Relaxed structures from a DFT study of the aqueous oxidation of the Si-Si bond of SiH2(SiH3)-SiH3 (a cluster model of silicon) by H2SO5; 3 further explicit waters, its parts already together, one-step oxidation

They can include metastable forms and fragments. Learned potentials proposed many of the starting structures.

The reactants' complex (16 H, 8 O, 1 S and 3 Si atoms, singlet), relaxed in B3LYP-D4 in a continuum of water:
28
pbc="F F F"
Si -1.542 -2.044 1.192
Si -3.011 -0.855 -0.201
Si -2.552 -1.316 -2.457
O -0.137 1.112 -1.378
O 0.656 2.095 -0.69
S 0.036 2.412 0.82
O -0.015 1.119 1.504
O 1.09 3.295 1.293
O -1.26 3.018 0.633
O 1.677 -0.929 -1.158
O 2.233 -0.229 1.281
O 3.626 1.903 1.272
H -0.145 -1.952 0.705
H -1.935 -3.48 1.186
H -1.597 -1.556 2.595
H -2.929 0.605 0.056
H -4.405 -1.29 0.098
H -1.104 -1.149 -2.746
H -2.926 -2.721 -2.769
H -3.318 -0.418 -3.361
H 0.463 0.32 -1.334
H 2.897 2.555 1.342
H 1.286 -1.817 -1.209
H 2.372 -0.905 -1.837
H 1.342 0.191 1.488
H 2.897 0.567 1.282
H 4.167 2.032 2.067
H 2.134 -0.562 0.325

The products' complex (16 H, 8 O, 1 S and 3 Si atoms, singlet), relaxed in B3LYP-D4 in a continuum of water:
28
pbc="F F F"
Si -0.749 -2.193 0.829
Si -0.933 -0.634 2.586
Si 1.844 0.751 2.517
O 0.188 0.603 2.41
O -0.996 2.661 1.116
S -0.846 2.135 -0.388
O -1.561 3.125 -1.166
O 0.594 2.09 -0.659
O -1.451 0.799 -0.406
O 0.635 -1.316 -3.151
O -1.739 -0.646 -2.687
O 2.025 -0.022 -1.538
H -0.535 -3.555 1.39
H 0.412 -1.858 -0.03
H -1.984 -2.22 0.009
H -0.677 -1.279 3.901
H -2.262 0.019 2.623
H 2.279 0.34 3.872
H 2.484 -0.12 1.504
H 2.167 2.171 2.27
H -0.568 2.003 1.725
H 2.222 -0.57 -0.761
H 0.891 -1.062 -4.055
H 1.24 -0.768 -2.467
H -2.106 -0.072 -3.378
H -1.692 -0.087 -1.872
H -0.367 -1.029 -3
H 1.485 0.735 -1.193
